Relaxed structures from a DFT study of C on As's site at the Ga core of the 30° Shockley partial in GaAs (F-43m)

They can include metastable forms and reference structures, such as a clean host or a free molecule. Learned potentials proposed many of the starting structures, and made any amorphous part.

The defect in the dipole's cell (As287CGa288, charge +1), relaxed in r2SCAN:
576
Lattice="21.4436 -19.6645 0.9696 20.3312 19.6645 -0.8532 0 0 16.0337" pbc="T T T"
As 12.493 9.405 -0.358
Ga 28.732 10.209 -0.284
As 17.197 6.134 -0.18
Ga 26.465 6.938 -0.194
As 19.489 9.396 -0.164
As 26.431 9.387 -0.207
Ga 14.827 10.216 -0.234
Ga 21.806 10.207 -0.158
As 14.851 12.681 -0.213
Ga 24.116 13.475 -0.153
As 21.925 2.852 -0.062
Ga 17.265 3.683 -0.112
Ga 24.229 3.672 -0.087
Ga 31.258 3.671 -0.056
As 24.159 6.122 -0.144
Ga 19.518 6.942 -0.148
As 21.805 12.662 -0.127
Ga 17.184 13.491 -0.137
As 24.135 15.929 -0.081
As 17.24 15.951 -0.054
Ga 19.575 16.779 -0.025
As 12.971 -0.458 0.145
As 19.74 -0.414 0.077
Ga 15.217 0.413 0.059
Ga 22.044 0.401 0.065
Ga 12.99 -2.92 0.289
Ga 26.881 -2.854 0.254
As 29.293 -6.937 0.406
As 31.628 -3.589 0.392
Ga 10.732 -6.308 0.468
Ga 31.618 -6.08 0.501
As 10.759 -3.898 0.475
As 8.398 -7.019 0.595
Ga 6.1 -2.907 0.717
Ga 33.959 -2.808 0.818
As 6.134 -0.432 0.856
Ga 3.895 0.439 0.961
As 41.198 -0.421 1.099
As 34.18 -0.318 1.149
Ga 38.908 0.424 1.156
As 4.212 2.882 1.2
Ga 6.577 3.682 1.266
As 6.634 6.14 1.37
Ga 34.156 3.685 1.492
As 34.491 6.137 1.517
Ga 32.226 1.075 1.584
C 32.233 3.035 1.62
Ga 8.98 6.924 1.559
Ga 11.326 10.246 1.62
As 11.428 2.806 1.685
As 13.69 6.129 1.724
Ga 29.938 6.983 1.677
As 29.901 9.422 1.699
As 9.58 -0.624 1.763
Ga 13.745 3.672 1.802
Ga 27.678 3.679 1.847
As 27.638 6.136 1.796
Ga 16.018 6.946 1.808
As 15.999 9.404 1.783
As 22.963 9.389 1.843
Ga 18.326 10.213 1.836
Ga 25.273 10.201 1.805
As 25.264 12.651 1.832
As 18.44 2.858 1.917
As 25.39 2.856 1.924
Ga 20.753 3.673 1.928
As 20.683 6.124 1.866
Ga 22.995 6.937 1.857
As 18.338 12.671 1.868
Ga 20.659 13.487 1.888
Ga 25.546 0.408 2.04
As 20.705 15.943 1.969
Ga 23.023 16.772 1.953
As 16.284 -0.415 2.119
As 23.244 -0.42 2.069
As 30.25 -0.297 2.058
Ga 11.765 0.393 2.078
Ga 18.583 0.409 2.077
As 18.712 -16.781 2.196
Ga 21.031 -15.953 2.168
As 21.103 -13.498 2.246
As 21.052 -3.687 2.198
Ga 16.414 -2.868 2.22
Ga 23.365 -2.871 2.203
Ga 16.467 -12.703 2.299
Ga 23.426 -12.68 2.259
As 16.488 -10.244 2.329
As 23.455 -10.22 2.29
Ga 18.799 -9.418 2.288
Ga 25.782 -9.403 2.336
As 18.788 -6.961 2.274
As 25.788 -6.938 2.313
Ga 21.102 -6.142 2.261
As 14.121 -3.705 2.308
As 28.105 -3.632 2.299
Ga 30.445 -2.779 2.347
Ga 14.159 -6.158 2.351
Ga 28.118 -6.109 2.385
Ga 9.557 -3.013 2.406
As 30.447 -10.262 2.488
Ga 11.88 -9.439 2.463
As 11.865 -6.998 2.494
As 32.788 -6.937 2.539
Ga 7.238 -6.209 2.612
Ga 35.124 -6.139 2.741
As 7.252 -3.763 2.666
Ga 7.489 0.41 2.744
As 35.162 -3.664 2.813
Ga 37.52 -2.877 2.92
As 2.822 -0.427 2.97
Ga 0.538 0.422 3.026
As 37.69 -0.413 3.125
Ga 35.423 0.489 3.176
As 7.793 2.823 3.259
Ga 31.245 3.675 3.301
As 35.527 2.932 3.395
Ga 33.38 6.986 3.53
Ga 10.169 3.582 3.61
As 10.162 6.068 3.597
As 31.102 6.124 3.629
Ga 12.492 6.926 3.703
As 12.493 9.403 3.652
Ga 28.744 10.215 3.716
As 14.931 2.853 3.85
As 28.922 2.92 3.814
As 17.192 6.127 3.829
Ga 26.47 6.947 3.796
As 19.49 9.395 3.843
As 26.436 9.397 3.797
Ga 14.822 10.225 3.771
As 14.838 12.695 3.791
As 21.926 2.854 3.943
Ga 17.258 3.672 3.9
Ga 24.226 3.675 3.919
As 24.165 6.126 3.859
Ga 19.514 6.939 3.862
Ga 21.809 10.209 3.85
As 21.816 12.666 3.88
Ga 17.174 13.493 3.869
Ga 24.131 13.484 3.854
As 24.179 15.943 3.925
Ga 28.963 0.489 3.998
As 17.221 15.953 3.951
Ga 19.553 16.778 3.981
As 19.776 -0.418 4.072
As 26.7 -0.413 4.079
Ga 15.061 0.409 4.092
Ga 22.07 0.404 4.055
As 22.172 -16.783 4.164
Ga 24.505 -15.955 4.18
Ga 17.533 -15.946 4.192
As 17.583 -3.692 4.22
As 24.552 -3.683 4.229
Ga 19.884 -2.869 4.19
As 12.736 -0.437 4.2
As 17.627 -13.496 4.289
As 24.579 -13.5 4.266
Ga 19.943 -12.68 4.256
Ga 26.912 -12.69 4.332
As 19.964 -10.225 4.289
Ga 15.349 -9.418 4.344
Ga 22.282 -9.408 4.289
As 15.33 -6.969 4.338
As 22.273 -6.952 4.273
Ga 17.633 -6.144 4.279
Ga 24.595 -6.14 4.3
Ga 12.943 -2.886 4.3
Ga 26.874 -2.864 4.266
As 13.05 -10.246 4.432
As 26.947 -10.227 4.354
As 29.293 -6.94 4.418
As 31.646 -3.606 4.428
Ga 29.281 -9.417 4.464
Ga 10.674 -6.144 4.485
Ga 31.622 -6.096 4.513
As 10.639 -3.664 4.498
As 8.389 -7.001 4.602
Ga 6.17 -2.909 4.719
Ga 34.004 -2.878 4.839
As 6.409 -0.443 4.815
Ga 4.082 0.412 4.933
As 41.115 -0.419 5.107
As 34.271 -0.42 5.174
Ga 38.824 0.428 5.167
As 4.241 2.869 5.197
Ga 6.592 3.672 5.259
As 6.643 6.134 5.366
Ga 34.518 3.758 5.486
As 34.524 6.198 5.531
As 32.19 3.05 5.565
Ga 8.984 6.923 5.561
Ga 11.326 10.244 5.63
Ga 32.207 0.676 5.65
As 11.387 2.783 5.717
As 13.678 6.112 5.738
Ga 29.936 6.935 5.658
As 29.909 9.388 5.686
Ga 13.726 3.648 5.82
Ga 27.71 3.701 5.823
As 27.628 6.143 5.796
Ga 16.01 6.937 5.815
As 15.995 9.399 5.786
Ga 18.324 10.21 5.842
Ga 25.272 10.194 5.813
As 25.259 12.643 5.847
As 18.446 2.857 5.923
As 25.412 2.86 5.915
Ga 20.756 3.671 5.936
As 20.686 6.123 5.873
Ga 22.998 6.935 5.862
As 22.963 9.386 5.851
As 18.338 12.668 5.868
Ga 20.66 13.486 5.89
Ga 23.028 16.779 5.944
Ga 18.601 0.408 6.049
As 20.709 15.944 5.962
As 16.308 -0.422 6.065
As 23.215 -0.42 6.081
As 30.123 -0.41 6.064
Ga 25.506 0.411 6.056
As 18.671 -16.778 6.187
Ga 21.004 -15.955 6.168
As 21.049 -3.685 6.209
Ga 16.415 -2.875 6.212
Ga 23.361 -2.871 6.212
As 21.09 -13.501 6.253
Ga 16.497 -12.664 6.314
Ga 23.414 -12.681 6.268
As 16.502 -10.216 6.344
As 23.445 -10.225 6.297
Ga 18.812 -9.404 6.3
Ga 25.772 -9.415 6.346
As 18.791 -6.952 6.288
As 25.771 -6.955 6.322
Ga 14.163 -6.166 6.343
Ga 21.103 -6.139 6.272
As 14.122 -3.713 6.285
As 28.067 -3.676 6.313
Ga 11.629 0.381 6.275
Ga 11.879 -9.451 6.433
As 11.867 -7.01 6.433
Ga 28.099 -6.141 6.398
Ga 30.401 -2.86 6.377
As 30.447 -10.264 6.494
As 32.787 -6.942 6.556
Ga 7.232 -6.222 6.632
Ga 9.525 -3.012 6.624
As 7.227 -3.781 6.713
Ga 35.124 -6.148 6.767
As 35.165 -3.682 6.862
Ga 37.519 -2.882 6.939
As 2.85 -0.417 6.903
Ga 7.349 0.429 6.944
Ga 0.557 0.422 6.973
As 37.666 -0.418 7.164
As 9.516 -0.618 7.255
Ga 35.38 0.461 7.292
As 7.753 2.849 7.287
As 35.589 2.908 7.479
Ga 10.146 3.599 7.633
As 10.152 6.078 7.608
Ga 33.38 7.002 7.562
Ga 31.06 3.765 7.683
As 31.073 6.199 7.677
Ga 12.488 6.928 7.712
As 12.493 9.403 7.661
Ga 28.741 10.189 7.711
As 17.199 6.135 7.836
Ga 26.467 6.936 7.816
As 26.434 9.383 7.805
Ga 14.827 10.215 7.78
As 14.851 12.678 7.801
As 14.955 2.851 7.858
As 21.934 2.852 7.95
As 28.808 2.887 7.857
Ga 17.269 3.682 7.906
Ga 24.242 3.67 7.923
As 24.162 6.12 7.867
Ga 19.52 6.942 7.87
As 19.489 9.396 7.852
Ga 21.808 10.206 7.859
As 21.804 12.661 7.889
Ga 17.184 13.488 7.875
Ga 24.116 13.473 7.863
As 24.134 15.928 7.935
Ga 28.925 0.448 8.031
As 17.244 15.945 7.954
Ga 19.576 16.778 7.984
As 19.739 -0.414 8.088
As 26.659 -0.423 8.073
Ga 15.22 0.412 8.076
Ga 22.042 0.401 8.071
As 22.17 -16.784 8.154
Ga 17.573 -15.952 8.233
Ga 24.506 -15.96 8.173
As 17.568 -3.684 8.23
As 24.537 -3.692 8.238
Ga 19.873 -2.866 8.199
As 12.973 -0.459 8.162
As 17.632 -13.498 8.303
As 24.579 -13.505 8.265
Ga 19.945 -12.681 8.27
Ga 26.915 -12.703 8.334
As 19.966 -10.226 8.299
Ga 22.282 -9.412 8.3
As 22.27 -6.957 8.283
Ga 17.623 -6.137 8.29
Ga 24.588 -6.147 8.31
Ga 12.991 -2.921 8.305
Ga 26.852 -2.872 8.279
As 13.031 -10.216 8.442
As 26.946 -10.238 8.361
Ga 15.34 -9.408 8.357
As 15.316 -6.957 8.35
As 29.289 -6.949 8.429
As 31.644 -3.609 8.448
Ga 29.279 -9.424 8.473
Ga 10.734 -6.311 8.483
Ga 31.618 -6.093 8.527
As 10.76 -3.901 8.491
As 8.402 -7.034 8.601
Ga 6.099 -2.91 8.734
Ga 33.999 -2.808 8.868
As 6.133 -0.434 8.87
Ga 3.893 0.438 8.972
As 41.198 -0.422 9.095
Ga 38.907 0.419 9.151
As 4.205 2.881 9.214
As 34.134 -0.36 9.255
Ga 6.572 3.681 9.282
As 6.631 6.139 9.386
Ga 34.479 3.761 9.523
As 34.527 6.198 9.548
Ga 8.978 6.921 9.577
Ga 11.325 10.243 9.64
As 11.428 2.805 9.702
As 32.181 3.009 9.698
As 13.69 6.128 9.742
Ga 29.911 6.994 9.701
As 29.899 9.429 9.712
As 9.579 -0.625 9.781
Ga 13.745 3.671 9.819
As 27.626 6.136 9.817
Ga 16.018 6.946 9.825
As 15.999 9.404 9.8
Ga 25.279 10.197 9.822
As 25.266 12.648 9.848
As 18.45 2.859 9.934
As 25.391 2.854 9.944
Ga 20.767 3.671 9.948
Ga 27.681 3.686 9.893
As 20.689 6.123 9.883
Ga 23.003 6.933 9.876
As 22.968 9.386 9.859
Ga 18.326 10.213 9.853
As 18.337 12.67 9.883
Ga 20.659 13.487 9.904
As 30.041 -0.412 10.03
As 20.704 15.943 9.982
Ga 23.022 16.772 9.967
As 16.29 -0.414 10.136
As 23.215 -0.423 10.088
Ga 11.765 0.391 10.095
Ga 18.591 0.41 10.095
Ga 25.506 0.404 10.069
As 18.718 -16.787 10.211
Ga 21.033 -15.958 10.182
As 21.044 -3.687 10.214
Ga 16.416 -2.867 10.237
Ga 23.354 -2.874 10.222
As 21.1 -13.504 10.262
Ga 16.499 -12.664 10.324
Ga 23.421 -12.688 10.276
As 16.503 -10.216 10.348
As 23.446 -10.232 10.307
Ga 18.811 -9.404 10.306
As 18.79 -6.952 10.292
As 25.764 -6.964 10.33
Ga 21.101 -6.139 10.278
As 14.122 -3.704 10.325
As 28.047 -3.688 10.32
Ga 25.77 -9.421 10.353
Ga 14.16 -6.157 10.368
Ga 28.088 -6.146 10.405
Ga 9.556 -3.015 10.422
Ga 30.363 -2.831 10.364
Ga 32.164 0.674 10.406
As 30.446 -10.266 10.506
Ga 11.882 -9.441 10.482
As 11.866 -6.999 10.51
As 32.791 -6.943 10.563
Ga 7.243 -6.222 10.626
As 7.253 -3.773 10.681
Ga 35.132 -6.154 10.766
As 35.189 -3.694 10.845
Ga 7.485 0.409 10.76
Ga 37.543 -2.888 10.938
As 2.822 -0.427 10.98
Ga 0.539 0.422 11.032
As 37.777 -0.434 11.139
Ga 35.501 0.383 11.216
As 7.79 2.823 11.275
As 35.608 2.863 11.467
Ga 10.167 3.581 11.627
As 10.161 6.067 11.614
Ga 33.385 6.993 11.58
As 31.061 6.253 11.704
Ga 12.492 6.926 11.72
As 12.493 9.402 11.671
Ga 28.747 10.206 11.746
Ga 31.092 3.84 11.762
As 17.194 6.127 11.845
Ga 26.473 6.945 11.831
As 26.439 9.395 11.819
Ga 14.825 10.22 11.792
As 14.843 12.686 11.817
As 14.934 2.853 11.866
As 28.852 2.861 11.881
Ga 17.261 3.672 11.916
As 24.169 6.123 11.882
Ga 19.517 6.939 11.879
As 19.491 9.395 11.86
Ga 21.81 10.209 11.867
As 21.816 12.666 11.896
Ga 17.178 13.488 11.89
Ga 24.131 13.484 11.87
As 24.177 15.944 11.941
As 21.941 2.855 11.969
Ga 24.247 3.671 11.954
As 17.23 15.944 11.976
Ga 19.559 16.776 12.001
As 19.779 -0.415 12.097
As 26.639 -0.425 12.105
Ga 15.064 0.409 12.109
Ga 22.074 0.405 12.088
Ga 28.92 0.387 12.054
As 22.166 -16.783 12.185
Ga 17.57 -15.957 12.237
Ga 24.5 -15.956 12.198
As 17.584 -3.688 12.239
As 24.531 -3.695 12.248
Ga 19.886 -2.867 12.212
As 12.738 -0.437 12.217
As 17.637 -13.501 12.31
As 24.578 -13.501 12.284
Ga 19.947 -12.682 12.276
As 19.965 -10.226 12.307
Ga 22.281 -9.412 12.308
As 22.266 -6.957 12.292
Ga 17.635 -6.14 12.299
Ga 24.585 -6.149 12.319
Ga 12.944 -2.886 12.317
Ga 26.844 -2.87 12.286
Ga 26.911 -12.691 12.35
As 26.947 -10.228 12.371
Ga 15.353 -9.409 12.366
As 15.332 -6.962 12.357
As 29.296 -6.94 12.433
As 31.657 -3.586 12.429
As 13.054 -10.238 12.453
Ga 29.281 -9.415 12.482
Ga 10.674 -6.144 12.502
Ga 31.623 -6.073 12.524
As 10.639 -3.664 12.515
As 8.391 -7.008 12.622
Ga 6.169 -2.912 12.733
Ga 34.039 -2.844 12.85
As 6.405 -0.445 12.831
Ga 4.076 0.412 12.95
Ga 32.271 0.684 12.906
As 41.152 -0.424 13.127
As 34.389 -0.43 13.244
Ga 38.874 0.425 13.186
As 4.24 2.87 13.215
Ga 6.591 3.672 13.276
As 6.643 6.135 13.384
Ga 34.504 3.748 13.5
As 34.533 6.192 13.561
Ga 8.984 6.925 13.578
Ga 11.326 10.252 13.646
As 11.386 2.783 13.732
As 32.225 2.985 13.746
As 29.904 9.411 13.742
Ga 13.726 3.647 13.835
As 13.678 6.111 13.754
As 27.63 6.136 13.831
Ga 16.01 6.936 13.833
Ga 29.925 6.965 13.752
As 15.997 9.397 13.806
Ga 25.273 10.195 13.833
As 18.446 2.858 13.94
Ga 27.731 3.688 13.892
As 20.687 6.124 13.891
Ga 22.999 6.935 13.883
As 22.963 9.387 13.868
Ga 18.325 10.209 13.861
As 25.259 12.645 13.864
As 18.339 12.668 13.891
Ga 20.661 13.487 13.909
As 30.267 -0.339 14.018
As 25.425 2.86 13.969
Ga 20.757 3.672 13.954
As 20.71 15.944 13.984
Ga 23.028 16.779 13.963
As 16.309 -0.421 14.085
As 23.225 -0.417 14.119
Ga 18.601 0.409 14.071
Ga 25.521 0.409 14.103
As 18.685 -16.78 14.24
Ga 21.009 -15.954 14.202
As 21.051 -3.683 14.231
Ga 16.416 -2.873 14.231
Ga 23.362 -2.869 14.236
As 21.095 -13.5 14.274
Ga 16.498 -12.663 14.328
Ga 23.417 -12.679 14.287
As 23.448 -10.223 14.316
Ga 18.814 -9.402 14.318
As 25.775 -6.95 14.338
As 18.793 -6.95 14.307
Ga 21.104 -6.137 14.291
As 14.123 -3.71 14.303
As 28.076 -3.663 14.316
Ga 30.391 -2.777 14.338
Ga 11.628 0.381 14.291
As 16.506 -10.214 14.361
Ga 25.774 -9.41 14.363
Ga 14.164 -6.163 14.363
Ga 28.102 -6.126 14.406
As 30.449 -10.261 14.512
Ga 11.879 -9.443 14.455
As 11.867 -7.003 14.451
As 32.788 -6.933 14.567
Ga 7.232 -6.222 14.65
Ga 9.524 -3.012 14.64
As 7.226 -3.781 14.729
Ga 35.127 -6.145 14.787
As 35.173 -3.679 14.877
As 2.854 -0.418 14.929
Ga 37.527 -2.877 14.958
Ga 0.562 0.422 15.004
Ga 7.346 0.429 14.96
As 37.738 -0.419 15.186
As 9.515 -0.618 15.27
Ga 35.481 0.483 15.25
As 7.754 2.849 15.303
As 35.536 2.921 15.532
Ga 10.147 3.599 15.649
As 10.153 6.079 15.625
Ga 33.371 7.011 15.584
As 31.101 6.134 15.724
Ga 12.488 6.93 15.728
As 14.952 2.851 15.873
As 28.912 2.91 15.913
Ga 29.047 0.473 16.004
As 26.754 -0.405 16.099
As 22.179 -16.783 16.182
Ga 24.513 -15.958 16.195
As 17.568 -3.684 16.249
Ga 19.873 -2.865 16.22
Ga 17.529 -15.95 16.271
As 17.632 -13.499 16.318
As 24.583 -13.502 16.284
Ga 19.945 -12.68 16.288
As 19.968 -10.225 16.317
Ga 22.285 -9.407 16.318
As 22.279 -6.951 16.301
Ga 17.623 -6.137 16.308
Ga 24.6 -6.135 16.327
As 24.559 -3.679 16.257
Ga 26.918 -12.698 16.352
As 26.95 -10.232 16.377
Ga 15.341 -9.408 16.374
As 15.317 -6.958 16.369
As 13.032 -10.211 16.459
Ga 29.281 -9.416 16.489
